Relaxed structures from a DFT study of Sn on O's site in free-standing monolayer SnO

They can include metastable forms and reference structures, such as a clean host or a free molecule. Learned potentials proposed many of the starting structures, and made any amorphous part.

A slab (O49Sn51, charge +2), relaxed in r2SCAN+rVV10:
100
Lattice="18.7767 0 0 0 18.7767 0 0 0 18" pbc="T T F"
Sn 15.73 1.882 6.917
Sn 17.105 5.525 7.95
Sn 17.1 17.008 7.952
Sn 12.98 5.667 8.099
Sn 12.983 16.867 8.097
O 16.713 0.5 8.241
Sn 12.455 1.882 8.186
O 16.722 3.258 8.239
Sn 13.407 9.393 8.22
Sn 13.408 13.134 8.219
Sn 1.724 9.269 8.343
Sn 17.009 9.348 8.345
Sn 9.395 9.48 8.274
Sn 9.398 13.051 8.274
Sn 17.006 13.182 8.345
Sn 1.721 13.268 8.344
Sn 5.395 9.358 8.367
Sn 5.397 13.18 8.368
Sn 2.571 1.875 8.507
Sn 1.89 5.311 8.474
Sn 9.293 5.792 8.461
Sn 9.3 16.742 8.461
Sn 1.887 17.222 8.476
O 14.525 1.885 8.64
Sn 5.713 5.646 8.591
Sn 5.716 16.885 8.592
Sn 9.242 1.878 8.712
Sn 18.271 1.876 8.658
Sn 5.954 1.875 8.849
O 15.154 5.421 8.932
O 15.149 17.113 8.935
O 12.952 3.824 9.34
O 17.036 7.312 9.293
O 13.303 7.419 9.313
O 7.361 9.511 9.336
O 11.492 9.46 9.28
O 1.729 11.269 9.318
O 7.365 13.025 9.336
O 11.495 13.068 9.28
O 13.305 15.11 9.307
O 17.03 15.22 9.293
O 12.951 18.719 9.33
O 13.463 11.263 9.391
O 18.587 5.072 9.54
O 11.207 5.819 9.474
O 1.679 7.164 9.495
O 5.294 11.27 9.501
O 17.002 11.265 9.496
O 1.673 15.371 9.499
O 11.215 16.716 9.477
O 18.579 17.462 9.541
O 9.406 7.794 9.607
O 3.454 9.257 9.612
O 15.216 9.256 9.589
O 9.44 11.266 9.566
O 3.453 13.282 9.61
O 15.215 13.271 9.591
O 9.413 14.74 9.605
O 9.37 3.907 9.673
O 3.755 5.484 9.654
O 5.508 7.561 9.69
O 0.005 9.272 9.697
O 0.001 13.262 9.698
O 5.512 14.973 9.696
O 3.755 17.046 9.651
O 9.377 18.626 9.673
O 7.577 5.871 9.803
O 7.584 16.662 9.801
O 1.981 0.292 9.888
O 11.12 1.882 9.874
O 1.983 3.458 9.885
O 5.861 3.871 9.908
O 5.863 18.656 9.911
Sn 15.051 0.171 9.97
Sn 15.051 3.592 9.973
O 4.149 1.874 10.054
O 7.661 1.876 10.199
Sn 15.145 7.254 10.453
Sn 11.466 11.264 10.54
Sn 15.141 15.275 10.453
Sn 11.391 7.68 10.592
Sn 7.397 11.268 10.603
Sn 11.397 14.852 10.59
Sn 18.679 7.313 10.689
Sn 0.024 11.266 10.737
Sn 3.493 11.269 10.68
Sn 15.171 11.264 10.705
Sn 18.673 15.219 10.69
Sn 11.286 3.955 10.77
Sn 3.594 7.437 10.781
Sn 7.497 7.79 10.782
Sn 7.504 14.744 10.782
Sn 3.594 15.097 10.783
Sn 11.292 18.582 10.767
Sn 0.213 0.064 11.073
Sn 0.216 3.691 11.072
Sn 3.962 3.817 11.067
Sn 7.689 3.98 11.083
Sn 7.693 18.551 11.083
Sn 3.963 18.71 11.068

A slab (O49Sn51), relaxed in r2SCAN+rVV10:
100
Lattice="18.7767 0 0 0 18.7767 0 0 0 18" pbc="T T F"
Sn 2.51 1.356 7.187
Sn 16.522 1.853 7.403
Sn 16.697 5.8 7.689
Sn 1.829 16.724 7.691
O 16.018 3.771 7.923
Sn 13.223 5.736 7.877
Sn 1.732 9.217 7.896
Sn 16.943 9.639 7.948
Sn 13.225 9.708 7.945
Sn 2.109 13.154 7.895
Sn 12.998 1.705 7.952
Sn 5.852 2.077 7.981
Sn 5.62 5.582 8.002
Sn 9.602 5.737 8.012
Sn 5.518 9.088 7.991
Sn 9.452 9.343 8.003
Sn 5.633 12.913 8.012
Sn 9.189 12.999 8.046
Sn 17.085 13.394 8.03
Sn 9.212 16.849 8.027
Sn 9.483 1.963 8.071
Sn 1.541 5.316 8.06
Sn 13.117 13.269 8.069
Sn 13.013 16.764 8.066
Sn 5.593 16.906 8.213
Sn 17.003 16.966 8.189
O 2.905 18.391 8.326
O 3.735 2.311 8.575
O 15.002 1.518 8.9
O 13.287 7.754 8.901
O 1.897 11.195 8.902
Sn 0.287 1.925 9.042
O 13.225 3.647 9.02
O 3.544 5.434 9.022
O 7.642 5.737 9.014
O 16.801 7.747 9.003
O 7.479 9.136 9.03
O 2.345 15.168 9.031
O 15.003 5.785 9.118
O 1.516 7.2 9.066
O 3.501 9.065 9.106
O 11.403 9.563 9.131
O 15.095 9.735 9.126
O 11.085 13.129 9.118
O 0.316 13.341 9.109
O 15.155 13.355 9.104
O 5.672 14.84 9.051
O 9.107 14.898 9.149
O 9.363 18.768 9.118
O 9.609 3.951 9.219
O 18.17 5.462 9.214
O 11.567 5.742 9.217
O 0.006 9.428 9.216
O 5.515 10.893 9.158
O 17.104 11.527 9.156
O 3.826 12.936 9.198
O 11.06 16.72 9.185
O 14.973 16.85 9.155
O 0.371 16.979 9.213
O 12.942 18.616 9.164
O 5.665 0.391 9.278
O 11.262 1.87 9.33
O 7.74 2.056 9.312
O 5.777 3.852 9.277
O 5.496 7.309 9.33
O 9.614 7.556 9.275
O 9.29 11.109 9.256
O 13.191 11.536 9.327
O 7.354 12.869 9.341
O 7.424 16.963 9.319
O 13.051 14.976 9.412
O 17.13 15.166 9.392
O 1.46 3.767 9.613
O 17.01 18.503 9.639
Sn 15.172 3.68 9.839
O 4.491 16.896 9.996
Sn 3.771 0.033 10.229
Sn 3.656 3.632 10.223
Sn 15.023 7.704 10.213
Sn 3.501 7.248 10.288
Sn 7.557 7.432 10.336
Sn 18.534 7.508 10.273
Sn 11.517 7.655 10.304
Sn 3.65 11.03 10.262
Sn 0.18 11.367 10.266
Sn 7.529 0.116 10.414
Sn 11.47 3.827 10.362
Sn 7.68 3.931 10.38
Sn 7.399 10.972 10.37
Sn 11.233 11.326 10.381
Sn 15.145 11.512 10.35
Sn 7.378 14.906 10.395
Sn 11.048 14.931 10.385
Sn 0.349 15.083 10.371
Sn 15.061 15.079 10.429
Sn 11.152 18.677 10.376
Sn 14.968 18.714 10.354
Sn 3.943 14.894 10.461
Sn 18.442 4.114 10.813
Sn 18.763 18.426 10.811

A slab (O49Sn51), relaxed in r2SCAN+rVV10:
100
Lattice="18.7767 0 0 0 18.7767 0 0 0 18" pbc="T T F"
Sn 16.326 2.168 7.118
Sn 2.381 1.725 7.226
Sn 5.741 1.627 7.802
Sn 9.362 1.859 7.827
Sn 12.986 2.118 7.778
Sn 1.916 5.537 7.81
Sn 5.483 5.519 7.803
Sn 9.173 5.691 7.804
Sn 16.971 9.233 7.836
Sn 9.218 9.445 7.824
Sn 1.928 9.454 7.842
Sn 5.552 9.564 7.834
Sn 13.252 13.004 7.816
Sn 9.571 13.136 7.818
Sn 16.833 13.057 7.836
Sn 9.575 16.842 7.791
Sn 16.93 16.988 7.809
Sn 13.323 17.06 7.761
Sn 12.961 5.794 7.865
Sn 13.127 9.227 7.856
Sn 1.766 13.286 7.859
Sn 5.617 13.305 7.872
Sn 5.76 16.725 7.873
Sn 16.961 5.422 8.235
O 16.717 0.398 8.338
Sn 1.791 17.107 8.279
O 2.16 3.452 8.435
Sn 18.649 1.707 8.7
O 15.022 2.453 8.783
O 5.522 7.535 8.788
O 13.311 15.061 8.753
O 3.734 1.321 8.851
O 9.279 3.811 8.938
O 12.813 3.931 8.932
O 11.114 9.315 8.895
O 7.657 13.248 8.866
O 16.801 14.957 8.926
O 13.309 0.299 8.958
O 11.163 1.911 9.044
O 5.492 3.479 8.962
O 7.271 5.543 9.014
O 14.845 5.68 8.991
O 11.024 5.824 8.984
O 1.975 7.583 8.976
O 9.061 7.566 8.965
O 15.117 9.174 8.968
O 0.052 9.375 9.015
O 13.196 11.021 9.011
O 16.883 11.156 8.976
O 1.854 11.35 8.986
O 9.409 11.304 9.035
O 18.681 13.124 9.031
O 3.614 13.343 8.991
O 9.72 14.998 8.985
O 7.708 16.687 8.956
O 3.887 16.834 9.022
O 11.524 17.015 8.955
O 15.13 17.082 9.03
O 5.916 18.576 8.95
O 9.466 18.684 8.959
O 7.583 1.805 9.071
O 3.71 5.53 9.095
O 17.083 7.357 9.071
O 3.794 9.537 9.094
O 7.335 9.551 9.08
O 5.578 11.534 9.057
O 11.49 13.049 9.065
O 14.983 13.015 9.117
O 1.637 15.162 9.112
O 0.338 5.481 9.254
O 13.032 7.552 9.26
O 5.702 14.965 9.283
O 18.378 17.05 9.37
Sn 15.222 0.353 9.926
Sn 3.608 3.457 9.993
O 16.801 4.515 10.128
Sn 3.773 7.519 10.15
Sn 7.272 7.538 10.131
Sn 11.539 15.042 10.106
Sn 15.022 15.055 10.119
Sn 11.378 0.054 10.152
Sn 7.391 3.684 10.167
Sn 11.063 3.879 10.163
Sn 0.166 7.517 10.231
Sn 11.032 7.584 10.207
Sn 15.055 11.093 10.187
Sn 11.303 11.163 10.17
Sn 18.758 11.245 10.173
Sn 3.694 11.43 10.199
Sn 7.497 11.424 10.178
Sn 7.722 14.957 10.204
O 1.959 18.023 10.17
Sn 7.676 18.623 10.173
Sn 14.757 3.94 10.329
Sn 15.015 7.455 10.253
Sn 18.57 14.981 10.258
Sn 3.73 15.06 10.284
Sn 4.006 18.591 10.365
Sn 18.691 3.963 10.707
Sn 0.092 18.479 10.882

A slab (O49Sn51, charge +1, net moment 1 μB), relaxed in r2SCAN+rVV10:
100
Lattice="18.7767 0 0 0 18.7767 0 0 0 18" pbc="T T F"
Sn 2.496 2.656 7.018
Sn 16.565 1.982 7.428
Sn 0.493 0.66 7.642
Sn 5.647 5.628 7.933
Sn 1.663 5.907 7.879
Sn 5.761 1.994 7.956
Sn 13.331 5.514 8.045
Sn 16.877 5.79 7.967
Sn 5.696 9.191 8.03
Sn 1.85 16.543 8.012
Sn 13.139 1.706 8.053
Sn 9.418 1.995 8.143
Sn 9.586 5.517 8.072
Sn 9.474 9.27 8.056
Sn 13.175 9.509 8.1
Sn 16.811 9.647 8.146
Sn 9.251 13.192 8.086
Sn 9.261 16.999 8.078
Sn 5.483 17.095 8.066
Sn 1.831 9.471 8.161
Sn 2.081 12.95 8.244
Sn 5.608 13.063 8.169
Sn 13.03 13.297 8.171
Sn 16.873 13.287 8.24
Sn 13.067 16.88 8.202
Sn 17.001 16.856 8.443
O 1.598 3.818 8.634
O 3.644 2.011 8.731
O 17.036 3.577 8.778
O 15.226 1.531 9.022
O 7.579 5.577 9.021
O 3.52 5.688 8.959
O 3.453 17.38 9.036
O 13.294 7.504 9.105
O 16.825 7.672 9.143
O 5.617 0.216 9.182
O 13.405 3.539 9.214
O 5.514 3.865 9.206
O 3.793 9.223 9.18
O 7.612 9.15 9.211
O 5.735 11.032 9.164
O 9.317 11.212 9.157
O 9.196 15.09 9.221
O 5.449 15.203 9.227
O 9.298 0.12 9.255
O 11.29 1.903 9.276
O 7.514 2.084 9.274
O 11.562 5.499 9.254
O 15.19 5.541 9.288
O 18.609 5.703 9.316
O 5.635 7.333 9.29
O 9.595 7.339 9.25
O 1.682 7.619 9.296
O 11.325 9.382 9.284
O 18.665 9.574 9.315
O 13.056 11.422 9.301
O 0.155 13.103 9.252
O 11.077 13.217 9.286
O 14.931 13.324 9.321
O 2.198 14.824 9.309
O 11.099 16.933 9.291
O 7.393 17.023 9.261
O 13.059 18.731 9.344
O 14.968 9.568 9.386
O 16.822 11.482 9.442
O 7.38 13.155 9.362
O 14.974 16.86 9.375
O 9.506 3.834 9.466
O 2.015 11.179 9.541
O 12.982 15.082 9.482
O 0.357 16.676 9.541
O 1.217 0.646 9.617
O 4.02 12.957 9.644
O 17.008 14.993 9.635
Sn 0.002 3.697 10.027
O 17.088 18.325 9.962
Sn 3.549 3.803 10.075
Sn 3.409 0.378 10.168
Sn 15.262 3.539 10.251
Sn 7.404 0.127 10.424
Sn 7.503 3.884 10.431
Sn 7.604 7.338 10.368
Sn 3.703 7.396 10.353
Sn 11.446 7.438 10.389
Sn 15.034 7.56 10.403
Sn 7.533 11.123 10.393
Sn 11.168 11.306 10.424
Sn 7.382 15.147 10.422
Sn 11.175 0.02 10.475
Sn 11.459 3.705 10.489
Sn 18.629 7.625 10.452
Sn 14.906 11.437 10.541
Sn 11.037 15.082 10.497
Sn 15.06 18.742 10.549
Sn 3.953 10.986 10.559
Sn 18.758 11.323 10.567
Sn 0.18 14.815 10.62
Sn 3.874 14.875 10.603
Sn 14.908 15.063 10.627
Sn 0.106 18.29 10.982

A slab (O49Sn51), relaxed in HSE06:
100
Lattice="18.8887 0 0 0 18.8887 0 0 0 18" pbc="T T F"
Sn 16.478 2.194 7.095
Sn 2.364 1.727 7.209
Sn 5.745 1.627 7.744
Sn 9.42 1.859 7.746
Sn 13.107 2.127 7.709
Sn 9.228 5.705 7.744
Sn 9.648 16.955 7.728
Sn 13.433 17.161 7.718
Sn 1.959 5.564 7.781
Sn 5.527 5.563 7.764
Sn 13.04 5.823 7.802
Sn 13.186 9.265 7.804
Sn 17.07 9.301 7.793
Sn 1.969 9.531 7.818
Sn 9.277 9.491 7.777
Sn 5.631 9.625 7.801
Sn 13.322 13.082 7.778
Sn 16.922 13.104 7.806
Sn 9.657 13.23 7.768
Sn 1.795 13.341 7.833
Sn 5.685 13.388 7.829
Sn 5.798 16.816 7.816
Sn 17.047 17.074 7.808
Sn 17.086 5.49 8.192
O 16.842 0.406 8.293
Sn 1.799 17.163 8.266
O 2.233 3.489 8.369
Sn 18.752 1.642 8.743
O 15.147 2.497 8.716
O 5.592 7.583 8.74
O 13.401 15.162 8.701
O 3.744 1.301 8.805
O 12.895 3.949 8.838
O 11.161 9.343 8.848
O 7.749 13.353 8.81
O 13.435 0.322 8.902
O 11.254 1.904 8.923
O 5.519 3.484 8.909
O 9.35 3.807 8.862
O 14.944 5.726 8.918
O 11.087 5.844 8.914
O 9.104 7.586 8.889
O 15.19 9.212 8.899
O 0.058 9.458 8.949
O 13.25 11.063 8.942
O 3.665 13.42 8.94
O 16.894 14.999 8.898
O 9.821 15.117 8.913
O 7.766 16.782 8.875
O 11.623 17.152 8.879
O 5.956 18.674 8.864
O 9.521 18.799 8.893
O 7.62 1.809 8.969
O 7.322 5.544 8.954
O 17.215 7.421 9.003
O 2.015 7.68 8.961
O 3.876 9.615 9.044
O 16.956 11.21 8.956
O 1.899 11.412 8.982
O 9.489 11.379 8.958
O 5.664 11.626 9.01
O 11.575 13.136 9.037
O 18.79 13.157 8.967
O 3.913 16.906 8.969
O 15.241 17.181 9
O 3.754 5.588 9.06
O 7.41 9.614 9.055
O 15.04 13.071 9.076
O 1.629 15.213 9.07
O 0.373 5.534 9.215
O 13.098 7.583 9.205
O 5.762 15.05 9.236
O 18.469 17.107 9.384
Sn 15.328 0.345 9.873
Sn 3.652 3.494 9.938
Sn 11.622 15.154 10.04
Sn 11.457 0.072 10.063
Sn 7.445 3.677 10.083
Sn 11.145 3.879 10.064
O 16.919 4.583 10.081
Sn 3.828 7.586 10.1
Sn 7.338 7.568 10.072
Sn 11.091 7.603 10.137
Sn 15.114 11.139 10.128
Sn 11.367 11.221 10.104
Sn 18.873 11.301 10.126
Sn 7.583 11.507 10.117
Sn 7.792 15.065 10.132
Sn 15.108 15.116 10.07
Sn 7.717 18.738 10.08
Sn 14.879 3.983 10.25
Sn 15.08 7.502 10.182
Sn 0.185 7.591 10.169
Sn 3.765 11.502 10.151
Sn 18.678 15.018 10.213
Sn 3.799 15.13 10.231
O 1.974 18.079 10.15
Sn 4.016 18.678 10.303
Sn 18.8 4.021 10.656
Sn 0.115 18.508 10.905

A slab (O49Sn51, charge -1, net moment 1 μB), relaxed in r2SCAN+rVV10:
100
Lattice="18.7767 0 0 0 18.7767 0 0 0 18" pbc="T T F"
Sn 2.374 1.732 7.202
Sn 16.4 2.028 7.202
Sn 5.741 1.666 7.848
Sn 13.033 2.095 7.847
Sn 1.998 5.686 7.797
Sn 16.773 16.853 7.796
Sn 9.387 1.881 7.908
Sn 5.518 5.561 7.866
Sn 9.182 5.682 7.876
Sn 13.011 5.769 7.896
Sn 13.141 9.213 7.913
Sn 16.994 9.264 7.896
Sn 9.211 9.422 7.883
Sn 1.956 9.493 7.927
Sn 5.594 9.578 7.889
Sn 13.178 12.96 7.888
Sn 16.818 13.046 7.927
Sn 9.561 13.116 7.883
Sn 1.78 13.274 7.896
Sn 5.633 13.325 7.914
Sn 5.764 16.769 7.896
Sn 9.592 16.856 7.876
Sn 13.254 16.976 7.866
O 16.25 0.125 8.112
O 2.52 3.636 8.111
Sn 17.053 5.416 8.236
Sn 1.722 17.121 8.234
O 3.74 1.362 8.85
Sn 0 1.888 8.822
O 5.583 7.573 8.844
O 13.188 14.964 8.844
O 15.033 2.398 8.851
O 11.114 9.282 8.932
O 7.659 13.256 8.933
O 13.258 0.241 9.032
O 5.514 3.52 9.032
O 9.295 3.824 9.028
O 12.855 3.934 8.983
O 14.906 5.664 8.99
O 11.051 5.821 9.008
O 9.073 7.557 9.035
O 15.14 9.185 9.023
O 3.633 13.354 9.023
O 9.7 14.98 9.035
O 7.723 16.717 9.009
O 3.868 16.874 8.989
O 5.918 18.604 8.984
O 9.478 18.715 9.027
O 7.588 1.829 9.129
O 11.185 1.933 9.13
O 7.29 5.554 9.101
O 3.756 5.659 9.142
O 17.118 7.366 9.084
O 2.012 7.696 9.115
O 0.047 9.417 9.074
O 3.861 9.574 9.148
O 13.162 10.976 9.103
O 16.883 11.188 9.077
O 9.386 11.268 9.085
O 1.89 11.351 9.078
O 5.611 11.562 9.104
O 14.913 12.964 9.146
O 18.726 13.122 9.074
O 16.761 14.843 9.115
O 1.656 15.172 9.083
O 15.015 16.878 9.143
O 11.482 16.983 9.102
O 7.348 9.556 9.159
O 11.423 12.981 9.159
O 0.448 5.533 9.277
O 13.071 7.531 9.291
O 5.703 15.008 9.291
O 18.325 17.007 9.274
Sn 15.201 0.249 9.916
Sn 3.57 3.512 9.916
O 16.884 4.527 10.127
O 1.889 18.01 10.125
Sn 11.379 0.068 10.24
Sn 7.393 3.694 10.24
Sn 11.111 3.887 10.219
Sn 7.295 7.546 10.207
Sn 3.831 7.578 10.23
Sn 11.069 7.556 10.244
Sn 11.27 11.106 10.239
Sn 18.775 11.269 10.245
Sn 7.503 11.431 10.24
Sn 7.705 14.982 10.245
Sn 11.478 14.991 10.207
Sn 14.942 14.959 10.229
Sn 7.663 18.652 10.219
Sn 14.853 3.925 10.35
Sn 15.078 7.42 10.266
Sn 0.182 7.532 10.286
Sn 15.034 11.077 10.254
Sn 3.739 11.461 10.255
Sn 18.591 15.007 10.285
Sn 3.696 15.118 10.266
Sn 3.921 18.613 10.349
Sn 0.018 4.054 10.798
Sn 18.757 18.489 10.789

A slab (O49Sn51, charge -1, net moment 1 μB), relaxed in r2SCAN+rVV10:
100
Lattice="18.7767 0 0 0 18.7767 0 0 0 18" pbc="T T F"
Sn 2.545 1.462 7.245
Sn 16.337 1.808 7.215
Sn 16.699 5.726 7.7
Sn 1.813 16.791 7.737
Sn 12.953 1.681 7.917
O 15.969 3.718 7.93
Sn 13.238 5.687 7.9
Sn 1.705 9.21 7.885
Sn 2.063 13.18 7.927
Sn 9.443 1.94 8.039
Sn 5.845 2.072 7.982
Sn 5.713 5.677 7.951
Sn 9.618 5.785 7.991
Sn 5.555 9.167 7.97
Sn 9.512 9.405 8.012
Sn 16.936 9.584 7.957
Sn 13.264 9.685 7.973
Sn 5.593 12.925 8.04
Sn 17.083 13.412 8.028
Sn 12.971 16.73 8.04
Sn 9.181 16.792 8.025
Sn 1.658 5.323 8.09
Sn 9.199 12.993 8.056
Sn 13.135 13.261 8.061
Sn 5.557 16.922 8.252
Sn 16.957 17.051 8.301
O 2.898 18.445 8.38
Sn 0.061 1.782 8.724
O 3.786 2.34 8.709
O 14.954 1.413 8.855
O 13.298 7.723 8.922
O 1.843 11.194 8.907
O 13.19 3.604 9.026
O 3.744 5.547 8.962
O 7.697 5.836 9.028
O 1.565 7.233 9.041
O 16.793 7.688 9.002
O 3.513 9.108 9.043
O 7.54 9.232 9.003
O 5.91 3.907 9.146
O 9.577 3.958 9.14
O 17.096 11.516 9.122
O 11.112 13.128 9.102
O 0.281 13.36 9.147
O 15.167 13.358 9.1
O 5.629 14.827 9.105
O 2.309 15.192 9.059
O 12.823 18.6 9.071
O 9.337 18.717 9.073
O 18.208 5.43 9.174
O 11.551 5.729 9.215
O 14.998 5.727 9.154
O 9.661 7.615 9.249
O 18.753 9.393 9.217
O 11.454 9.584 9.167
O 15.109 9.703 9.166
O 5.508 10.923 9.198
O 3.775 12.931 9.219
O 9.097 14.861 9.175
O 11.034 16.663 9.173
O 14.865 16.852 9.169
O 5.685 0.355 9.28
O 11.194 1.862 9.309
O 7.753 2.022 9.335
O 5.583 7.439 9.307
O 9.343 11.15 9.301
O 13.229 11.541 9.324
O 7.348 12.865 9.321
O 7.408 16.916 9.335
O 0.343 16.997 9.25
O 13.044 14.943 9.413
O 17.092 15.186 9.372
Sn 15.154 3.587 9.847
O 1.714 4.19 9.851
O 4.458 16.912 10.034
O 16.883 18.241 10.016
Sn 3.572 7.306 10.246
Sn 15.042 7.639 10.233
Sn 3.78 0.086 10.258
Sn 3.77 3.773 10.28
Sn 11.425 3.801 10.332
Sn 7.706 3.955 10.334
Sn 18.554 7.422 10.253
Sn 7.595 7.52 10.322
Sn 11.538 7.649 10.306
Sn 3.612 11.022 10.257
Sn 0.144 11.339 10.263
Sn 15.175 11.511 10.345
Sn 11.105 18.656 10.335
Sn 7.536 0.099 10.412
Sn 7.417 11 10.378
Sn 11.282 11.349 10.396
Sn 7.36 14.892 10.411
Sn 11.054 14.904 10.387
Sn 0.302 15.119 10.389
Sn 15.035 15.082 10.425
Sn 14.843 18.694 10.397
Sn 3.9 14.917 10.49
Sn 18.585 3.951 10.67
Sn 0.038 18.539 10.785

A slab (O49Sn51, charge -1, net moment 1 μB), relaxed in r2SCAN+rVV10:
100
Lattice="18.7767 0 0 0 18.7767 0 0 0 18" pbc="T T F"
Sn 2.532 2.55 6.987
Sn 16.446 1.962 7.163
Sn 16.82 5.786 7.631
Sn 1.789 5.857 7.615
Sn 0.367 0.866 7.809
Sn 5.741 1.873 7.833
Sn 5.68 5.685 7.803
Sn 1.603 16.894 7.761
Sn 13.107 1.714 7.885
Sn 13.238 5.589 7.865
Sn 9.398 1.984 8.003
Sn 9.506 5.538 7.964
Sn 5.681 9.285 7.988
Sn 9.406 9.368 7.989
Sn 1.863 9.526 7.995
Sn 13.122 9.511 7.963
Sn 16.939 9.625 8.003
Sn 9.257 13.2 8.025
Sn 9.312 16.873 8.009
Sn 5.332 16.997 8.011
Sn 1.952 13.191 8.136
Sn 13.126 13.215 8.1
Sn 13.088 16.885 8.091
Sn 16.811 13.256 8.172
O 16.734 3.696 8.384
Sn 5.396 13.167 8.396
Sn 17.013 16.875 8.357
O 1.899 3.912 8.569
O 3.69 1.903 8.727
O 15.163 1.511 8.839
O 18.62 5.593 8.8
O 3.702 5.773 8.785
O 3.338 17.477 8.802
O 5.719 0.065 9.037
O 13.361 3.608 8.974
O 5.557 3.825 8.958
O 7.547 5.606 8.988
O 15.098 5.699 9.034
O 1.701 7.522 8.991
O 13.173 7.583 9.005
O 16.916 7.663 8.955
O 3.726 9.209 9.017
O 9.341 0.07 9.051
O 11.259 1.937 9.147
O 7.521 2.018 9.146
O 11.485 5.538 9.112
O 9.531 7.384 9.091
O 15.018 9.508 9.092
O 9.287 11.338 9.14
O 0.036 13.139 9.095
O 11.21 13.169 9.149
O 5.701 7.462 9.197
O 7.641 9.278 9.215
O 11.219 9.442 9.184
O 0.041 9.57 9.229
O 5.64 11.019 9.228
O 13.091 11.305 9.239
O 7.321 13.219 9.245
O 7.518 16.887 9.185
O 11.133 16.862 9.241
O 12.988 18.748 9.193
O 9.457 3.838 9.333
O 2.12 11.367 9.322
O 9.296 14.965 9.252
O 13.08 15.059 9.311
O 14.954 16.934 9.267
O 16.871 11.389 9.361
O 14.932 13.197 9.379
O 5.344 15.314 9.377
O 16.892 14.993 9.496
O 0.341 16.608 9.509
Sn 18.746 3.507 9.611
O 2.179 14.529 9.701
O 1.252 0.587 9.82
Sn 3.622 3.834 9.939
O 17.092 18.32 9.909
Sn 15.25 3.633 9.966
Sn 3.358 0.307 10.155
Sn 3.689 7.411 10.175
Sn 18.697 7.383 10.166
Sn 15.062 7.565 10.181
Sn 7.451 0.029 10.266
Sn 11.163 0.023 10.329
Sn 11.433 3.731 10.319
Sn 7.443 3.834 10.279
Sn 7.595 7.395 10.291
Sn 11.372 7.474 10.257
Sn 11.187 11.316 10.342
O 4.428 13.014 10.259
Sn 15.059 0.021 10.405
Sn 7.492 11.209 10.369
Sn 0.057 11.325 10.422
Sn 14.957 11.277 10.438
Sn 11.158 15.014 10.408
Sn 7.41 15.133 10.405
Sn 14.944 15.084 10.53
Sn 3.873 10.996 10.586
Sn 0.179 14.781 10.582
Sn 3.849 14.919 10.865
Sn 0.061 18.172 11.013

A slab (O49Sn51, charge -1, net moment 1 μB), relaxed in HSE06:
100
Lattice="18.8887 0 0 0 18.8887 0 0 0 18" pbc="T T F"
Sn 2.419 1.768 7.213
Sn 16.464 2.015 7.218
Sn 2.031 5.715 7.832
Sn 16.858 16.96 7.841
Sn 5.79 1.685 7.873
Sn 9.443 1.89 7.94
Sn 13.095 2.097 7.876
Sn 5.57 5.618 7.907
Sn 9.247 5.733 7.919
Sn 13.079 5.81 7.933
Sn 9.267 9.488 7.936
Sn 5.635 9.637 7.942
Sn 13.253 13.037 7.943
Sn 9.618 13.187 7.936
Sn 5.802 16.86 7.932
Sn 9.637 16.939 7.919
Sn 13.319 17.055 7.91
Sn 13.225 9.277 7.965
Sn 17.096 9.331 7.956
Sn 1.957 9.543 7.995
Sn 16.928 13.13 7.998
Sn 1.786 13.341 7.961
Sn 5.657 13.395 7.966
O 16.316 0.113 8.125
O 2.578 3.672 8.11
Sn 17.146 5.462 8.258
Sn 1.738 17.209 8.263
Sn 18.887 1.889 8.783
O 3.783 1.377 8.862
O 15.101 2.41 8.863
O 5.637 7.625 8.885
O 13.253 15.049 8.888
O 9.369 3.855 9.044
O 12.898 3.954 8.973
O 14.982 5.692 9.02
O 11.119 5.879 9.049
O 11.181 9.341 8.966
O 7.703 13.333 8.964
O 7.762 16.791 9.046
O 3.9 16.979 9.022
O 5.983 18.717 8.971
O 9.515 18.813 9.047
O 13.325 0.233 9.066
O 5.562 3.55 9.062
O 7.348 5.591 9.132
O 17.22 7.399 9.104
O 9.122 7.617 9.073
O 15.247 9.245 9.08
O 0.027 9.469 9.138
O 9.444 11.338 9.135
O 16.986 11.275 9.138
O 1.897 11.395 9.139
O 18.856 13.201 9.142
O 3.636 13.425 9.084
O 9.762 15.057 9.076
O 1.663 15.272 9.112
O 11.539 17.081 9.131
O 7.643 1.853 9.153
O 11.241 1.926 9.155
O 3.79 5.714 9.165
O 2.02 7.764 9.191
O 3.897 9.628 9.184
O 7.391 9.628 9.207
O 13.245 11.032 9.154
O 5.64 11.641 9.156
O 11.497 13.048 9.207
O 14.989 13.043 9.187
O 16.865 14.909 9.195
O 15.097 16.961 9.174
O 0.459 5.559 9.29
O 13.157 7.589 9.328
O 5.725 15.082 9.328
O 18.426 17.112 9.302
Sn 15.267 0.241 9.927
Sn 3.617 3.54 9.917
O 16.99 4.531 10.128
O 1.897 18.143 10.131
Sn 11.181 3.905 10.228
Sn 7.347 7.599 10.239
Sn 11.539 15.074 10.24
Sn 7.701 18.764 10.227
Sn 11.432 0.059 10.257
Sn 7.452 3.723 10.255
Sn 15.16 7.462 10.291
Sn 0.175 7.562 10.315
Sn 3.861 7.627 10.263
Sn 11.145 7.614 10.273
Sn 11.34 11.171 10.275
Sn 15.123 11.152 10.295
Sn 18.886 11.334 10.298
Sn 3.761 11.517 10.296
Sn 7.546 11.504 10.275
Sn 15.024 15.043 10.267
Sn 7.738 15.059 10.273
Sn 18.709 15.109 10.323
Sn 3.724 15.208 10.295
Sn 14.958 3.946 10.353
Sn 3.93 18.728 10.353
Sn 0.014 4.062 10.78
Sn 18.874 18.614 10.787
